Relaxed crystal structures

GaSe (P63/mmc), relaxed in PBE:
{"group": "P6_3/mmc", "cell": {"a": 3.815, "c": 18.229}, "sites": [["Ga", "4f", "1/3", "2/3", 0.1823], ["Se", "4f", "1/3", "2/3", 0.618]]}

Ga2Se3 (Imm2), relaxed in PBE:
{"group": "Imm2", "cell": {"a": 3.902, "b": 11.797, "c": 5.718}, "sites": [["Ga", "4d", 0, 0.3395, 0], ["Se", "2b", 0, 0.5, 0.2485], ["Se", "4d", 0, 0.1606, 0.2274]]}

Ga2Se5 (I4/m), relaxed in PBE:
{"group": "I4/m", "cell": {"a": 7.541, "c": 6.523}, "sites": [["Ga", "4d", 0, 0.5, 0.25], ["Se", "2a", 0, 0, 0], ["Se", "8h", 0.3165, 0.1622, 0]]}

Ga4SiSe4 (I-4), relaxed in PBE:
{"group": "I-4", "cell": {"a": 8.93, "c": 5.685}, "sites": [["Ga", "8g", 0.192, 0.3998, -0.0006], ["Si", "2c", 0, 0.5, 0.25], ["Se", "8g", 0.1894, 0.9032, 0.2487]]}

Ga2SeS2 (Imm2), relaxed in PBE:
{"group": "Imm2", "cell": {"a": 3.739, "b": 11.614, "c": 5.495}, "sites": [["Ga", "4d", 0, 0.3379, 0], ["Se", "2b", 0, 0.5, 0.2571], ["S", "4d", 0, 0.1695, 0.2388]]}

GaSi2Se (P-3m1), relaxed in PBE:
{"group": "P-3m1", "cell": {"a": 3.852, "c": 15.323}, "sites": [["Si", "2c", 0, 0, 0.0774], ["Si", "2d", "1/3", "2/3", 0.1288], ["Ga", "2d", "1/3", "2/3", 0.2867], ["Se", "2d", "2/3", "1/3", 0.3616]]}

AgGaSeS (Pna21), relaxed in PBE:
{"group": "Pna2_1", "cell": {"a": 6.989, "b": 8.261, "c": 6.638}, "sites": [["Ag", "4a", 0.1052, 0.6409, 0.992], ["Ga", "4a", 0.0657, 0.1226, -0.0022], ["S", "4a", 0.0581, 0.1083, 0.3498], ["Se", "4a", 0.0979, 0.6308, 0.3906]]}
